Relaxed point defects in Sr6ZrO8 (Fm-3m)

Each is one defect in a periodic cell, named by the atoms that it adds and removes. Nearby atoms may have rearranged, and its site needn't be the most stable one. Unless it was free, the lattice is the bulk crystal's, which may come from another functional.

Ni in place of one Zr atom (NiO32Sr24Zr3, charge -2, atomic moments summing to 1.9 μB), loosely relaxed in r2SCAN:
60
Lattice="0 10.1444 0 -10.1444 0 0 0 0 10.1444" pbc="T T T"
Sr -2.484 2.484 0.002
O -0.005 7.87 -0.001
O -5.074 5.074 2.144
O -0.004 0.001 2.257
Sr -2.485 0.006 2.482
O -7.606 2.534 2.54
Sr -5.078 2.517 2.51
O -2.547 2.549 2.543
Sr -0.004 2.482 2.478
Sr -7.632 5.061 2.511
Sr -2.518 5.078 2.511
O -7.597 7.592 2.538
Sr -5.069 7.63 2.513
O -2.541 7.607 2.537
Sr -10.139 7.663 2.48
Sr -7.666 10.134 2.476
O -5.074 0.001 2.93
O -0.004 5.072 2.93
O -7.209 0.004 5.069
Zr -5.072 0 5.07
O -5.074 2.147 5.067
Sr -7.633 2.518 5.069
Sr -2.516 2.51 5.073
O -0.004 2.933 5.068
O -8 5.076 5.069
O -2.15 5.07 5.069
Zr -0.002 5.073 5.069
O -0.005 7.211 5.071
Sr -7.637 7.636 5.066
Sr -2.517 7.629 5.066
O -5.076 7.998 5.07
O -2.933 10.142 5.069
O -5.07 -0.001 7.209
O -0.004 5.071 7.209
O -7.603 2.542 7.596
Sr -5.076 2.515 7.623
O -2.546 2.542 7.602
Sr -7.633 5.069 7.627
Sr -2.518 5.072 7.625
O -7.604 7.6 7.596
Sr -5.074 7.629 7.628
O -2.547 7.599 7.594
Sr -7.662 0 7.662
Sr 0 2.481 7.658
Sr -0.004 7.662 7.662
Sr -2.481 10.141 7.655
O -0.001 0 7.88
O -5.074 5.072 7.992
O -7.844 0.003 10.141
Ni -0.025 0.004 10.142
O -0.003 2.257 10.14
Sr -7.662 2.484 10.14
O -5.071 2.932 10.138
O -7.21 5.075 10.141
Zr -5.073 5.071 10.141
O -2.934 5.07 10.14
O -5.074 7.209 10.143
Sr -7.665 7.667 10.141
Sr -2.485 7.657 10.137
O -2.248 10.143 10.141

Ni in place of one Zr atom (NiO32Sr24Zr3), loosely relaxed in r2SCAN:
60
Lattice="0 10.1444 0 -10.1444 0 0 0 0 10.1444" pbc="T T T"
O -2.918 5.069 -0.001
Sr -7.649 7.643 0.001
O -0.004 10.143 1.995
O -5.077 5.072 2.135
Sr -2.506 0.003 2.498
O -7.611 2.529 2.525
Sr -5.069 2.536 2.533
O -2.53 2.535 2.53
Sr 0 2.499 2.499
Sr -7.612 5.072 2.534
Sr -2.542 5.073 2.536
Sr -10.136 7.64 2.499
O -7.606 7.609 2.531
Sr -5.069 7.609 2.534
O -2.527 7.614 2.526
Sr -7.647 10.139 2.497
O -5.076 0.001 2.915
O -0.004 5.069 2.911
Zr -5.072 0 5.068
O -2.919 0.006 5.068
O -5.071 2.138 5.069
Sr -7.607 2.531 5.065
Sr -2.536 2.541 5.069
O -10.143 2.917 5.069
O -8.011 5.067 5.071
O -2.14 5.077 5.071
Zr -0.003 5.07 5.064
O -0.007 7.223 5.071
Sr -7.615 7.603 5.068
Sr -2.543 7.614 5.067
O -5.079 8.007 5.069
O -7.225 10.139 5.069
O -5.074 0.001 7.221
O -0.001 5.072 7.217
Sr -7.644 0.007 7.642
O -7.614 2.538 7.603
Sr -5.075 2.536 7.606
O -2.535 2.524 7.61
Sr -0.002 2.501 7.641
Sr -7.61 5.076 7.608
Sr -2.537 5.064 7.608
O -7.61 7.617 7.61
Sr -5.068 7.61 7.606
O -2.532 7.602 7.604
Sr -0.002 7.644 7.644
Sr -2.503 10.133 7.64
O -5.074 5.073 8.004
O -0.001 0.001 8.141
O -8.143 0 10.141
Ni -0.002 0.006 10.143
O -0.002 2.005 10.142
Sr -7.644 2.5 10.135
Sr -2.506 2.5 10.143
O -5.074 2.917 10.142
O -7.224 5.071 10.143
Zr -5.071 5.069 10.142
O -5.077 7.222 10.142
Sr -2.506 7.641 10.134
O -0.004 8.148 10.143
O -1.999 10.143 10.142

Ni in place of one Zr atom (NiO32Sr24Zr3, charge +2), loosely relaxed in r2SCAN:
60
Lattice="0 10.1444 0 -10.1444 0 0 0 0 10.1444" pbc="T T T"
O -8.554 0.541 0.002
O -9.607 1.591 0.002
Sr -2.628 2.523 0
Sr -7.399 2.75 0
O -5.003 2.942 0
O -7.206 5.145 0
Zr -5.01 5.137 0
O -2.901 5.06 0
O -5.087 7.246 0
Sr -7.625 7.521 0
Sr -2.541 7.606 0
O -0.035 8.087 0
Ni -0.195 9.95 0.001
O -2.058 10.112 0
O -0.109 10.038 1.965
O -5.064 5.084 2.128
O -2.487 2.513 2.5
O -7.592 2.555 2.522
O -2.554 7.592 2.534
Sr -0.028 7.591 2.527
O -7.633 7.659 2.5
Sr -2.556 10.118 2.527
Sr -7.668 0.027 2.605
Sr -10.119 2.48 2.605
Sr -5.049 2.56 2.585
Sr -7.588 5.097 2.585
Sr -2.528 5.063 2.553
Sr -5.083 7.62 2.555
O -5.143 0.02 2.922
O -10.128 5.004 2.922
O -7.277 0.035 5.072
Zr -5.084 0.001 5.073
O -5.052 2.153 5.072
Sr -2.527 2.52 5.072
Sr -7.556 2.591 5.072
O -10.112 2.87 5.072
O -2.123 5.043 5.072
O -7.995 5.094 5.072
Zr -0.002 5.063 5.073
O -0.01 7.183 5.072
Sr -7.628 7.621 5.072
Sr -2.558 7.59 5.072
O -5.105 8.025 5.072
O -2.963 10.138 5.072
O -5.142 0.02 7.223
O -10.128 5.005 7.223
Sr -7.667 0.028 7.541
Sr -10.119 2.482 7.541
O -2.488 2.513 7.644
O -7.591 2.556 7.623
Sr -5.049 2.56 7.559
Sr -7.588 5.097 7.559
Sr -2.527 5.063 7.59
Sr -5.083 7.621 7.59
O -2.554 7.593 7.611
Sr -0.027 7.593 7.617
O -7.633 7.659 7.644
Sr -2.555 10.119 7.616
O -5.064 5.084 8.017
O -0.106 10.041 8.179

Ni in place of one Zr atom (NiO32Sr24Zr3, charge -4), loosely relaxed in r2SCAN:
60
Lattice="0 10.1444 0 -10.1444 0 0 0 0 10.1444" pbc="T T T"
Sr -2.407 2.469 0.022
O -5.034 2.951 0.01
O -2.924 5.069 0.012
O -5.034 7.195 0.003
Sr -2.405 7.67 0.026
Ni -0.769 0.003 0.773
O -5.078 5.069 2.156
Sr -0.012 2.468 2.407
Sr -7.691 5.072 2.438
Sr -0.014 7.668 2.402
Sr -7.585 10.142 2.384
Sr -5.079 2.536 2.506
O -7.591 2.555 2.525
Sr -2.481 5.08 2.485
O -7.593 7.588 2.534
Sr -5.081 7.603 2.498
O -10.008 10.141 2.462
Sr -2.596 0.004 2.593
O -2.587 2.584 2.598
O -2.59 7.571 2.602
O -0.009 5.068 2.93
O -5.064 10.143 2.944
O -7.177 0.001 5.044
Sr -7.661 2.482 5.046
O 0 2.95 5.038
Zr -10.124 5.073 5.048
O -7.977 5.073 5.038
O 0 7.196 5.037
Zr -5.076 0.002 5.085
O -5.072 2.155 5.08
Sr -2.497 2.535 5.091
O -2.145 5.07 5.082
Sr -2.495 7.606 5.095
Sr -7.662 7.663 5.056
O -5.073 7.992 5.075
O -2.936 10.143 5.067
O -5.043 0.003 7.186
O -10.113 5.075 7.159
O -10.085 0.004 7.363
O -7.561 2.548 7.569
O -2.517 2.553 7.602
Sr -7.639 5.063 7.645
O -7.56 7.582 7.578
O -2.515 7.584 7.606
Sr -2.386 10.14 7.596
Sr -10.11 2.469 7.664
Sr -5.038 2.484 7.67
Sr -2.434 5.068 7.692
Sr -10.109 7.683 7.661
Sr -5.035 7.665 7.663
Sr -7.653 10.137 7.656
O -5.032 5.075 7.986
O -2.469 10.142 10.019
O -7.346 0.002 10.085
Sr -7.658 2.466 10.117
O -10.09 2.818 10.094
O -7.152 5.074 10.118
Zr -5.041 5.073 10.135
O -10.087 7.323 10.089
Sr -7.657 7.682 10.127

Ni in place of one Zr atom (NiO32Sr24Zr3, charge -3, atomic moments summing to 1 μB), loosely relaxed in r2SCAN:
60
Lattice="0 10.1444 0 -10.1444 0 0 0 0 10.1444" pbc="T T T"
O -5.034 2.945 0.002
O -2.919 5.073 0.009
O -5.034 7.198 0.002
Sr -2.428 7.622 0
Ni -0.564 0.002 0.574
O -5.065 5.074 2.159
O -10.105 0 2.365
Sr -10.135 2.526 2.432
Sr -10.136 7.62 2.431
Sr -7.598 10.14 2.439
O -7.587 2.542 2.538
Sr -5.066 2.533 2.504
Sr -7.645 5.066 2.47
Sr -2.507 5.068 2.514
O -7.588 7.592 2.54
Sr -5.066 7.617 2.502
O -2.549 2.545 2.557
O -2.549 7.593 2.558
Sr -2.551 10.141 2.558
O -5.045 0.002 2.931
O -0.003 5.074 2.924
O -10.142 2.944 5.04
O -10.141 7.198 5.038
O -7.178 0.001 5.051
O -2.923 0.002 5.053
O -5.064 2.147 5.07
Sr -7.643 2.501 5.061
Sr -2.498 2.532 5.074
Zr -10.13 5.07 5.055
O -7.986 5.074 5.053
O -2.15 5.073 5.073
Sr -7.642 7.646 5.064
Sr -2.497 7.617 5.076
O -5.064 7.995 5.07
Zr -5.069 10.142 5.079
O -5.047 0 7.188
O -10.132 5.073 7.162
O -10.135 0.001 7.489
O -7.571 2.548 7.581
Sr -5.049 2.501 7.648
O -2.526 2.543 7.595
O -7.572 7.596 7.584
Sr -5.049 7.644 7.645
O -2.526 7.594 7.597
Sr -2.435 10.141 7.606
Sr -7.674 -0.001 7.676
Sr -10.118 2.474 7.665
Sr -7.649 5.072 7.653
Sr -2.466 5.068 7.653
Sr -10.118 7.671 7.663
O -5.049 5.073 7.994
O -7.492 0.001 10.138
O -2.354 0 10.112
Sr -7.659 2.475 10.128
Sr -2.428 2.525 10.142
O -10.11 2.724 10.114
O -7.156 5.073 10.136
Zr -5.049 5.071 10.139
O -10.11 7.42 10.113
Sr -7.659 7.671 10.13

Ni in place of one Zr atom (NiO32Sr24Zr3, charge -1, atomic moments summing to 1 μB), loosely relaxed in r2SCAN:
60
Lattice="0 10.1444 0 -10.1444 0 0 0 0 10.1444" pbc="T T T"
O -0.005 8.144 -0.001
Ni -10.13 10.141 -0.001
O -0.004 10.14 1.998
O -5.074 5.068 2.142
Sr -7.614 0.006 2.456
Sr -2.543 0.01 2.451
O -7.621 2.549 2.533
Sr -5.077 2.517 2.513
O -2.537 2.546 2.534
Sr -0.011 2.481 2.482
Sr -7.616 5.083 2.518
Sr -2.528 5.074 2.517
O -7.634 7.611 2.527
Sr -5.096 7.616 2.517
O -2.55 7.609 2.53
Sr -0.018 7.656 2.483
O -0.001 5.07 2.903
O -5.08 10.139 2.934
O -5.082 2.145 5.064
Sr -7.625 2.518 5.062
Sr -2.537 2.516 5.061
O -0.008 2.919 5.068
O -8.018 5.069 5.065
O -2.148 5.07 5.069
Zr -0.012 5.073 5.055
O -0.003 7.226 5.068
Sr -7.616 7.617 5.054
Sr -2.53 7.624 5.064
O -5.075 7.995 5.065
O -7.231 10.141 5.068
Zr -5.079 10.142 5.066
O -2.932 10.141 5.065
O -5.087 0.002 7.199
O -0.011 5.071 7.211
O -7.616 2.541 7.596
Sr -5.072 2.524 7.614
O -2.532 2.535 7.595
Sr -7.628 5.074 7.615
Sr -2.54 5.067 7.622
O -7.621 7.604 7.589
Sr -5.077 7.624 7.615
O -2.536 7.598 7.592
Sr -0.005 2.483 7.657
Sr -0.009 7.66 7.657
Sr -7.619 10.143 7.68
Sr -2.547 10.138 7.681
O -5.085 5.074 7.99
O -0.008 -0.001 8.146
O -2.492 -0.001 10.139
O -0.008 1.996 10.141
Sr -7.621 2.458 10.139
Sr -2.546 2.459 10.139
O -5.087 2.939 10.135
O -7.229 5.068 10.138
Zr -5.077 5.07 10.139
O -2.931 5.073 10.142
O -5.08 7.202 10.138
Sr -7.617 7.678 10.132
Sr -2.541 7.686 10.129
O -7.721 10.141 10.14

Ni in place of one Zr atom (NiO32Sr24Zr3, charge +1, atomic moments summing to 0.9 μB), relaxed in r2SCAN:
60
Lattice="0 10.1444 0 -10.1444 0 0 0 0 10.1444" pbc="T T T"
Sr -2.521 2.524 0.001
O -0.003 10.142 1.957
O -5.074 5.07 2.135
Sr -7.623 0.007 2.508
O -7.62 2.529 2.525
Sr -5.076 2.539 2.53
O -2.526 2.521 2.529
Sr 0.001 2.522 2.509
Sr -7.605 5.072 2.53
Sr -2.544 5.07 2.534
O -7.626 7.623 2.526
Sr -5.076 7.601 2.533
O -2.532 7.615 2.528
Sr -0.007 7.622 2.508
Sr -2.524 10.14 2.507
O -0.002 5.072 2.917
O -5.073 10.142 2.916
Zr -5.075 -0.001 5.069
O -2.921 0.001 5.069
O -5.071 2.134 5.067
Sr -7.6 2.542 5.067
Sr -2.542 2.543 5.072
O 0 2.918 5.068
O -8.011 5.072 5.066
O -2.135 5.072 5.07
Zr -0.001 5.072 5.07
O -0.001 7.226 5.069
Sr -7.603 7.601 5.072
Sr -2.545 7.602 5.067
O -5.074 8.009 5.07
O -7.228 10.142 5.069
O -5.07 0.001 7.221
O -10.143 5.072 7.222
Sr -7.62 0.007 7.632
O -7.621 2.533 7.607
Sr -5.077 2.542 7.603
O -2.527 2.513 7.616
Sr -0.002 2.522 7.629
Sr -7.601 5.078 7.602
Sr -2.54 5.062 7.607
O -7.626 7.626 7.613
Sr -5.078 7.604 7.607
O -2.532 7.607 7.609
Sr -0.008 7.624 7.628
Sr -2.52 10.13 7.629
O -5.071 5.073 8.002
O -10.14 0.002 8.181
O -8.176 0.003 10.141
Ni 0 -0.001 10.142
O -10.139 1.965 10.141
Sr -7.618 2.52 10.14
O -5.07 2.92 10.139
O -7.227 5.071 10.139
Zr -5.075 5.072 10.141
O -2.921 5.074 10.142
O -5.073 7.225 10.142
Sr -7.623 7.622 10.14
Sr -2.525 7.625 10.14
O -0.005 8.178 10.141
O -1.967 10.142 10.141

Ni in place of one Zr atom (NiO32Sr24Zr3, charge +3, atomic moments summing to 0.9 μB), loosely relaxed in r2SCAN:
60
Lattice="0 10.1444 0 -10.1444 0 0 0 0 10.1444" pbc="T T T"
O -8.55 0.546 -0.001
O -9.6 1.596 -0.001
Sr -2.631 2.528 0.001
Sr -7.394 2.752 0.002
O -5.006 2.951 0
O -7.197 5.141 0
Zr -5.011 5.136 0.001
Sr -7.619 7.516 0.001
Sr -2.547 7.599 -0.001
O -0.039 8.097 0
Ni -0.199 9.947 0.001
O -2.049 10.108 -0.001
O -0.12 10.027 1.908
O -5.063 5.082 2.128
O -2.48 2.511 2.5
O -7.595 2.552 2.521
O -2.552 7.598 2.538
Sr -0.029 7.564 2.527
O -7.639 7.667 2.5
Sr -2.583 10.122 2.527
Sr -7.643 0.028 2.604
Sr -10.119 2.503 2.604
Sr -5.049 2.566 2.581
Sr -7.58 5.099 2.58
Sr -2.54 5.067 2.554
Sr -5.083 7.606 2.554
O -5.134 0.018 2.921
O -10.128 5.013 2.921
O -7.265 0.044 5.071
Zr -5.086 0.005 5.07
O -5.045 2.148 5.072
Sr -2.516 2.505 5.073
Sr -7.544 2.603 5.074
O -10.103 2.883 5.07
O -2.116 5.034 5.073
Zr -10.143 5.062 5.07
O -8 5.102 5.071
O -0.019 7.179 5.075
Sr -7.641 7.631 5.073
Sr -2.569 7.577 5.07
O -5.113 8.032 5.072
O -2.968 10.128 5.074
O -5.135 0.021 7.227
O -10.127 5.012 7.227
Sr -7.64 0.028 7.538
Sr -10.121 2.507 7.538
O -2.481 2.503 7.647
O -7.597 2.552 7.627
Sr -5.05 2.571 7.563
Sr -7.576 5.098 7.562
Sr -2.537 5.059 7.59
Sr -5.087 7.611 7.589
O -2.555 7.591 7.606
Sr -0.034 7.563 7.617
O -7.644 7.667 7.648
Sr -2.584 10.112 7.617
O -5.062 5.086 8.014
O -0.117 10.03 8.24
O -2.9 5.064 10.143
O -5.083 7.247 10.143
